Relaxed crystal structures

NiV2O5 (C2/c), relaxed in r2SCAN+U:
{"group": "C2/c", "cell": {"a": 7.743, "b": 7.85, "c": 7.284, "beta": 120.34}, "sites": [["V", "4a", 0, 0, 0], ["Ni", "4c", 0.25, 0.25, 0], ["V", "4e", 0, 0.3815, 0.25], ["O", "4e", 0, 0.8958, 0.25], ["O", "8f", 0.2942, 0.9882, 0.6242], ["O", "8f", 0.0351, 0.7473, 0.5845]]}

AlV2O4 (I41md), relaxed in HSE06:
{"group": "I4_1md", "cell": {"a": 5.786, "c": 8.348}, "sites": [["Al", "4a", 0, 0, 0.875], ["V", "8b", 0, 0.2371, 0.493], ["O", "8b", 0, 0.2418, 0.7436], ["O", "8b", 0, 0.2431, 0.2429]]}

AlV2O4 (I-4m2), relaxed in HSE06:
{"group": "I-4m2", "cell": {"a": 5.847, "c": 8.183}, "sites": [["Al", "2a", 0, 0, 0], ["Al", "2c", 0, 0.5, 0.25], ["V", "8i", 0.2457, 0, 0.3796], ["O", "8i", 0.2507, 0, 0.126], ["O", "8i", 0.2517, 0, 0.6271]]}

AlV2O4 (Cm), relaxed in r2SCAN+U:
{"group": "Cm", "cell": {"a": 10.193, "b": 5.807, "c": 10.192, "beta": 110.56}, "sites": [["Al", "2a", 0, 0, 0], ["Al", "2a", 0.1248, 0, 0.3749], ["Al", "2a", 0.4937, 0, 0.4938], ["Al", "2a", 0.6187, 0, 0.8689], ["V", "2a", 0.055, 0, 0.6812], ["V", "2a", 0.3123, 0, 0.9396], ["V", "2a", 0.5529, 0, 0.1817], ["V", "2a", 0.8122, 0, 0.44], ["V", "4b", 0.3073, 0.2616, 0.186], ["V", "4b", 0.3084, 0.2583, 0.6856], ["O", "2a", 0.1864, 0, 0.0652], ["O", "2a", 0.1864, 0, 0.5619], ["O", "2a", 0.4278, 0, 0.3074], ["O", "2a", 0.4317, 0, 0.8079], ["O", "2a", 0.6776, 0, 0.0557], ["O", "2a", 0.6797, 0, 0.5574], ["O", "2a", 0.9371, 0, 0.8139], ["O", "2a", 0.9381, 0, 0.3155], ["O", "4b", 0.1823, 0.2541, 0.3118], ["O", "4b", 0.1827, 0.2482, 0.8105], ["O", "4b", 0.4333, 0.2453, 0.5598], ["O", "4b", 0.4331, 0.2564, 0.0612]]}

AlV2O4 (P212121), relaxed in r2SCAN+U:
{"group": "P2_12_12_1", "cell": {"a": 4.987, "b": 5.894, "c": 10.064}, "sites": [["Al", "4a", 0.0613, 0.0131, 0.3447], ["V", "4a", 0.0001, 0.2386, 0.7545], ["V", "4a", 0.0016, 0.5041, 0.4846], ["O", "4a", 0.2156, 0.0062, 0.1856], ["O", "4a", 0.2158, 0.4853, 0.6561], ["O", "4a", 0.2319, 0.7804, 0.4189], ["O", "4a", 0.2406, 0.2446, 0.4132]]}
